Relaxed structures: P43212 ZnP2(001) on Ima2 Ca2Al2O5(010)

3 cells of ZnP2(001) on 1 of Ca2Al2O5(010), with [100] along [001]; the film is strained by +3.5% and −4.9% in the plane and +0.8% along its normal. The learned potential PET-MAD placed the film on the substrate, for up to three pairs of terminations. DFT then relaxed up to 6 Å on each side of the interface, with the rest of the substrate held and the rest of the film rigid, and the same atoms of each slab alone.

The interface (28 Al, 28 Ca, 70 O, 48 P and 24 Zn atoms), relaxed in r2SCAN+rVV10:
198
Lattice="5.2142 0 0 0 14.3772 0 0 0 50.4" pbc="T T F"
O 1.18 7.242 6.904
O 1.181 14.325 6.906
O 0.648 10.782 7.251
O 2.862 2.013 7.65
O 2.862 5.177 7.642
Al 2.284 10.78 7.68
Ca 5.212 1.569 7.778
Ca 5.211 5.621 7.766
Ca 5.213 8.822 7.991
Ca 5.213 12.743 7.99
Al 2.467 0.213 8.07
Al 2.467 6.979 8.069
O 2.881 9.244 8.175
O 2.881 12.314 8.178
Al 2.478 3.597 8.304
O 0.705 3.598 8.652
O 3.99 0.144 9.17
O 3.99 7.039 9.172
O 1.393 0.234 9.478
O 1.393 6.954 9.478
O 3.278 3.597 9.896
Al 5.033 3.596 10.23
O 0.16 9.209 10.34
O 0.159 12.358 10.34
Ca 2.641 8.728 10.489
Ca 2.642 12.837 10.488
Al 0.059 7.196 10.665
Al 0.059 14.366 10.666
Ca 2.648 1.59 10.83
Ca 2.646 5.601 10.831
O 0.1 2.046 10.976
O 0.103 5.143 10.98
Al 5.027 10.783 11.036
O 3.263 10.783 11.381
O 3.935 7.336 11.951
O 3.934 14.229 11.95
O 1.328 7.34 12.066
O 1.328 14.226 12.067
O 0.645 10.783 12.621
Al 2.401 10.783 12.952
O 2.733 2.027 13.058
O 2.733 5.162 13.058
Ca 0.016 1.544 13.225
Ca 0.016 5.645 13.225
Al 2.657 0 13.354
Al 2.657 7.189 13.354
Ca 0.016 8.732 13.482
Ca 0.016 12.834 13.482
O 2.733 9.216 13.649
O 2.733 12.35 13.649
Al 2.401 3.594 13.755
O 0.645 3.594 14.086
O 1.347 0.146 14.688
O 3.955 0.146 14.714
O 1.347 7.043 14.688
O 3.955 7.043 14.714
O 3.252 3.594 15.316
Al 5.008 3.594 15.648
O 0.126 9.216 15.754
O 0.126 12.35 15.754
Ca 2.623 8.732 15.921
Ca 2.623 12.834 15.921
Al 0.05 0 16.049
Al 0.05 7.189 16.049
Ca 2.623 1.544 16.177
Ca 2.623 5.645 16.177
O 0.126 2.027 16.345
O 0.126 5.162 16.345
Al 5.008 10.783 16.45
O 3.252 10.783 16.782
O 1.347 7.335 17.41
O 3.955 7.335 17.384
O 1.347 14.231 17.41
O 3.955 14.231 17.384
O 0.645 10.783 18.012
Al 2.401 10.783 18.343
O 2.733 2.027 18.449
O 2.733 5.162 18.449
Ca 0.016 1.544 18.616
Ca 0.016 5.645 18.616
Al 2.657 0 18.745
Al 2.657 7.189 18.745
Ca 0.016 8.732 18.873
Ca 0.016 12.834 18.873
O 2.733 9.216 19.04
O 2.733 12.35 19.04
Al 2.401 3.594 19.146
O 0.645 3.594 19.477
O 1.326 0.133 20.033
O 1.324 7.042 20.037
O 3.932 7.048 20.143
O 3.929 0.152 20.189
O 3.269 3.579 20.696
Al 5.023 3.566 21.048
O 0.127 9.268 21.137
O 0.078 12.356 21.137
Ca 2.64 12.809 21.226
Ca 2.624 8.759 21.295
Al 0.05 7.193 21.433
Al 0.087 14.374 21.454
Ca 2.645 5.617 21.562
Ca 2.677 1.594 21.696
O 0.179 1.994 21.74
O 0.127 5.143 21.73
Al 4.972 10.809 21.886
O 3.197 10.812 22.151
O 1.377 7.309 22.641
O 1.436 14.153 22.653
O 4.042 7.408 22.875
O 4.054 14.217 23.064
O 0.557 10.823 23.494
Al 2.354 10.748 23.715
O 3.121 2.425 23.786
O 2.932 5.376 23.918
Ca 0.059 5.511 24.011
Al 2.539 7.261 23.966
Al 2.54 14.032 24.012
Ca 0.07 1.806 24.08
O 2.623 9.125 24.249
Ca 0.07 8.728 24.391
O 2.699 12.285 24.47
Ca 0.013 12.818 24.577
Al 2.558 3.806 24.654
O 0.863 3.689 24.887
O 1.376 0.261 25.187
O 1.3 7.019 25.27
Zn 1.919 0.875 26.942
Zn 1.732 6.088 26.906
P 3.402 4.311 26.959
P 3.726 8.972 26.996
P 3.835 13.767 27.022
Zn 2.048 10.524 27.347
P 5.111 5.129 28.04
P 2.605 2.723 28.248
P 0 9.931 28.237
P 0.023 0.378 28.289
P 2.732 7.602 28.414
P 2.793 12.422 28.41
P 4.229 1.945 29.471
P 4.309 6.618 29.479
Zn 0.799 3.514 29.568
P 4.369 11.482 29.554
Zn 0.844 8.238 29.691
Zn 0.9 13.104 29.7
Zn 3.38 1.179 31.499
Zn 3.361 5.929 31.507
Zn 3.37 10.733 31.523
P 1.589 4.336 31.661
P 1.607 9.142 31.698
P 1.63 13.951 31.719
P 5.163 0.438 32.876
P 2.555 2.839 32.938
P 5.163 5.23 32.876
P 2.555 7.631 32.938
P 5.163 10.022 32.876
P 2.555 12.424 32.938
P 4.214 3.716 34.117
P 4.214 8.509 34.117
P 4.214 13.301 34.117
Zn 0.761 2.111 34.302
Zn 0.761 6.904 34.302
Zn 0.761 11.696 34.302
Zn 3.461 4.56 36.161
Zn 3.461 9.353 36.161
Zn 3.461 14.145 36.161
P 1.688 1.352 36.306
P 1.688 6.145 36.306
P 1.688 10.937 36.306
P 0.09 0.501 37.477
P 0.09 5.294 37.477
P 0.09 10.086 37.477
P 2.593 2.897 37.589
P 2.593 7.689 37.589
P 2.593 12.482 37.589
P 0.994 3.748 38.76
P 0.994 8.54 38.76
P 0.994 13.332 38.76
Zn 4.437 2.162 38.906
Zn 4.437 6.954 38.906
Zn 4.437 11.746 38.906
Zn 1.917 4.507 40.756
Zn 1.917 9.299 40.756
Zn 1.917 14.092 40.756
P 3.641 1.335 40.93
P 3.641 6.128 40.93
P 3.641 10.92 40.93
P 0.147 0.516 42.088
P 0.147 5.308 42.088
P 0.147 10.101 42.088
P 2.667 2.811 42.216
P 2.667 7.603 42.216
P 2.667 12.395 42.216
Zn 4.723 3.375 43.141
Zn 4.723 8.168 43.141
Zn 4.723 12.96 43.141
P 1.167 1.789 43.526
P 1.167 6.582 43.526
P 1.167 11.374 43.526

The strained slab of P43212 ZnP2(001) alone (48 P and 24 Zn atoms), relaxed in r2SCAN+rVV10:
72
Lattice="5.2142 0 0 0 14.3772 0 0 0 30.24" pbc="T T F"
P 3.714 4.12 6.782
P 3.714 8.912 6.781
P 3.714 13.704 6.781
Zn 2.013 0.864 7.23
Zn 2.014 5.657 7.23
Zn 2.013 10.449 7.23
P 5.16 0.304 8.078
P 5.16 5.096 8.078
P 5.16 9.889 8.078
P 2.753 2.794 8.283
P 2.753 7.586 8.283
P 2.754 12.379 8.283
P 4.334 1.862 9.418
P 4.334 6.654 9.418
P 4.334 11.447 9.419
Zn 0.865 3.476 9.56
Zn 0.864 8.268 9.56
Zn 0.865 13.061 9.56
Zn 3.393 1.131 11.421
Zn 3.392 5.923 11.421
Zn 3.392 10.715 11.421
P 1.63 4.327 11.599
P 1.63 9.119 11.599
P 1.63 13.912 11.6
P 5.186 0.412 12.783
P 2.578 2.814 12.845
P 5.186 5.205 12.783
P 2.578 7.606 12.845
P 5.186 9.997 12.783
P 2.578 12.398 12.845
P 4.237 3.691 14.024
P 4.237 8.483 14.024
P 4.237 13.276 14.024
Zn 0.784 2.086 14.209
Zn 0.784 6.878 14.209
Zn 0.784 11.671 14.209
Zn 3.484 4.535 16.068
Zn 3.484 9.327 16.068
Zn 3.484 14.12 16.068
P 1.711 1.327 16.212
P 1.711 6.119 16.212
P 1.711 10.912 16.212
P 0.113 0.476 17.384
P 0.113 5.268 17.384
P 0.113 10.06 17.384
P 2.616 2.871 17.495
P 2.616 7.664 17.495
P 2.616 12.456 17.495
P 1.017 3.722 18.667
P 1.017 8.514 18.667
P 1.017 13.307 18.667
Zn 4.46 2.136 18.813
Zn 4.46 6.928 18.813
Zn 4.46 11.721 18.813
Zn 1.94 4.481 20.663
Zn 1.94 9.274 20.663
Zn 1.94 14.066 20.663
P 3.663 1.31 20.837
P 3.663 6.102 20.837
P 3.663 10.895 20.837
P 0.17 0.491 21.995
P 0.17 5.283 21.995
P 0.17 10.075 21.995
P 2.69 2.785 22.123
P 2.69 7.577 22.123
P 2.69 12.37 22.123
Zn 4.745 3.35 23.048
Zn 4.745 8.142 23.048
Zn 4.745 12.935 23.048
P 1.189 1.764 23.433
P 1.189 6.556 23.433
P 1.189 11.348 23.433
